Relaxed point defects in CoNi3Si8 (Pm-3m)

Each is one defect in a periodic cell, named by the atoms that it adds and removes. Nearby atoms may have rearranged, and its site needn't be the most stable one. Unless it was free, the lattice is the bulk crystal's, which may come from another functional.

One Co vacancy (Co3Ni12Si32), relaxed in r2SCAN:
47
Lattice="5.3509 -5.3509 -5.3509 5.3509 5.3509 -5.3509 5.3509 5.3509 5.3509" pbc="T T T"
Ni 8.052 0 -8.052
Si 6.689 -1.324 -6.689
Si 6.689 1.324 -6.689
Si 9.364 1.338 -6.675
Co 5.351 0 -5.351
Ni 8.001 2.701 -5.351
Si 4.081 -4.081 -4.081
Si 4.081 4.081 -4.081
Si 6.621 4.081 -4.081
Si 4.013 -1.324 -4.013
Si 6.689 -1.324 -4.013
Si 4.013 1.324 -4.013
Si 6.689 1.324 -4.013
Si 9.364 1.338 -4.027
Si 9.378 4.013 -4.013
Si 12.025 4.013 -4.013
Ni 5.351 -2.701 -2.701
Ni 5.351 2.701 -2.701
Ni 8.001 5.351 -2.701
Ni 2.65 0 -2.65
Ni 8.052 0 -2.65
Ni 10.702 2.65 -2.65
Si 1.27 -1.27 -1.27
Si 4.027 -1.338 -1.338
Si 6.675 -1.338 -1.338
Si 1.27 1.27 -1.27
Si 4.027 1.338 -1.338
Si 6.675 1.338 -1.338
Si 9.432 1.27 -1.27
Si 4.013 4.013 -1.324
Si 6.689 4.013 -1.324
Si 9.364 4.027 -1.338
Si 6.689 6.689 -1.324
Si 9.364 6.675 -1.338
Co 5.351 0 0
Ni 2.65 2.65 0
Ni 8.052 2.65 0
Co 5.351 5.351 0
Ni 8.052 8.052 0
Si 1.27 1.27 1.27
Si 4.027 1.338 1.338
Si 6.675 1.338 1.338
Si 4.013 4.013 1.324
Si 6.689 4.013 1.324
Si 6.689 6.689 1.324
Ni 5.351 2.701 2.701
Si 4.081 4.081 4.081

One interstitial H atom (CoHNi3Si8), relaxed in r2SCAN with the lattice free:
13
Lattice="-5.5056 0 0.0001 0.0001 0.0001 5.1747 5.5057 5.5057 5.1745" pbc="T T T"
Co 0.003 0.093 0.103
H 0.003 0.093 1.565
Ni -2.75 0.093 2.554
Si -1.342 1.438 3.862
Si 1.347 1.438 3.862
Ni 2.756 2.846 5.057
Si -1.433 1.529 6.433
Si 1.439 1.529 6.433
Si 1.439 4.163 6.433
Si 4.073 4.163 6.433
Ni 0.003 2.846 7.729
Si 1.347 4.254 9.037
Si 4.164 4.254 9.037
